Relaxed surfaces of CdSnBi2 (I-42d)

Miller indices refer to the conventional cell with roughly a = 6.8 Å, c = 13.5 Å. A slab's termination, or an adsorbate's site, needn't be the most stable one. Unless it was free, the lattice is the bulk crystal's, which may come from another functional.

A (211) slab (16 Bi, 8 Cd and 8 Sn atoms), relaxed in r2SCAN+rVV10 with the first 12 atoms held:
32
Lattice="8.1662 0 0 -0.1388 12.5337 0 0 0 25.8128" pbc="T T F"
Cd 2.63 7.153 10.896
Bi 8.073 8.026 11.275
Sn 1.315 2.675 11.629
Bi 6.736 3.576 12.02
Sn 8.027 10.73 12.362
Bi 5.283 11.646 12.717
Cd 6.713 6.252 13.096
Bi 3.99 7.138 13.438
Cd 5.398 1.773 13.829
Bi 2.676 2.645 14.207
Sn 3.944 9.828 14.562
Bi 1.199 10.73 14.953
Bi 6.234 5.405 7.456
Bi 5.05 0.818 7.877
Cd 0.676 4.778 8.231
Bi 3.58 8.902 8.698
Cd 7.509 0.235 8.996
Sn 6.063 7.724 9.213
Sn 5.491 3.266 9.378
Bi 2.851 4.437 9.938
Cd 4.313 11.375 9.99
Bi 1.48 12.444 10.585
Sn 2.637 5.335 15.343
Bi 7.963 6.147 15.7
Bi 7.201 1.909 16.121
Cd 1.723 0.767 16.206
Cd 7.455 8.945 16.237
Sn 5.181 0.283 17.276
Bi 4.93 9.891 17.315
Sn 6.862 4.305 17.789
Bi 3.894 4.685 17.945
Bi 3.108 1.802 18.534

A (323) slab (24 Bi, 12 Cd and 12 Sn atoms), relaxed in r2SCAN+rVV10 with the first 18 atoms held:
48
Lattice="12.5345 0 0 -5.2298 13.9349 0 0 0 24.5708" pbc="T T F"
Sn -2.57 13.392 10.466
Bi -0.857 3.693 10.667
Sn 10.731 0.945 10.896
Bi 7.184 5.157 11.09
Cd 6.267 2.433 11.326
Bi 2.706 6.653 11.554
Cd 1.804 3.921 11.755
Bi -1.728 8.165 11.991
Sn 9.874 5.41 12.185
Bi 6.357 9.646 12.386
Sn 5.411 6.898 12.615
Bi 1.864 11.109 12.808
Cd 0.947 8.386 13.044
Bi -2.614 12.605 13.273
Cd -3.517 9.874 13.474
Bi 10.716 0.182 13.71
Sn 4.554 11.362 13.904
Bi 6.267 1.663 14.104
Bi 4.896 5.896 7.471
Bi 8.971 8.852 7.465
Bi 0.827 8.017 7.592
Sn 5.51 3.078 8.287
Cd 7.332 6.882 8.687
Cd -0.013 5.642 8.802
Bi -0.657 11.977 8.796
Cd 7.323 10.639 8.912
Sn 3.433 7.894 9.054
Bi -5.102 13.596 9.073
Sn -1.324 9.19 9.288
Bi 8.194 1.17 9.396
Bi 4.584 10.497 9.956
Bi 3.482 2.264 10.193
Cd 1.701 12.725 10.398
Cd 0.979 0.867 14.164
Sn 0.158 12.831 14.362
Cd 8.958 2.249 14.635
Bi 2.055 3.463 14.591
Bi 10.046 4.831 15.049
Bi 5.574 6.164 15.442
Cd 8.33 7.075 15.738
Bi 1.142 7.206 15.748
Sn 4.65 3.305 16.041
Cd 3.792 8.339 16.153
Sn -0.61 9.349 16.372
Bi -3.451 9.738 16.404
Sn 0.085 4.551 16.509
Bi 3.873 11.129 16.774
Bi 0.884 11.776 17.031

A (312) slab (24 Bi, 12 Cd and 12 Sn atoms), relaxed in r2SCAN+rVV10 with the first 16 atoms held:
48
Lattice="8.1662 0 0 -2.9071 18.1525 0 0 0 25.1161" pbc="T T F"
Sn 1.315 2.047 11.28
Cd 2.63 6.586 11.28
Cd 3.944 11.124 11.28
Sn 5.259 15.662 11.28
Bi 6.736 2.874 11.811
Bi -0.093 7.385 11.795
Bi 1.222 11.944 11.762
Bi 2.514 16.509 11.778
Cd 5.398 0.802 13.305
Cd 6.713 5.34 13.305
Sn -0.139 9.878 13.305
Sn 1.176 14.416 13.305
Bi 2.676 1.602 13.82
Bi 3.99 6.16 13.787
Bi 5.283 10.725 13.803
Bi -1.569 15.243 13.836
Bi 5.211 0.982 7.272
Bi 1.153 14.512 7.282
Bi -0.17 9.978 7.425
Bi 6.382 5.508 7.46
Sn 2.658 10.121 7.961
Cd 0.786 4.644 8.114
Sn 3.287 12.924 8.171
Cd 7.637 0.155 8.314
Cd 1.712 16.804 8.979
Sn 5.576 3.181 9.135
Cd 0.193 12.395 9.071
Sn -1.234 7.883 9.167
Bi 2.872 4.077 9.878
Bi 4.166 8.598 9.887
Bi 5.593 13.111 9.893
Bi -1.204 17.617 9.858
Sn 2.61 4.078 15.369
Sn 4.028 8.633 15.358
Cd 5.453 13.105 15.537
Cd -1.21 17.584 15.483
Bi 7.137 0.499 15.634
Bi 1.313 9.634 15.828
Bi -0.199 4.877 15.864
Bi 2.505 14.057 15.907
Sn 2.148 16.924 16.534
Cd -0.587 7.612 16.712
Cd 0.333 12.318 16.796
Sn 6.846 2.687 17.588
Bi 3.88 3.039 17.839
Bi 5.325 8.897 17.947
Bi 3.009 0.13 17.993
Bi 6.01 11.895 18.089
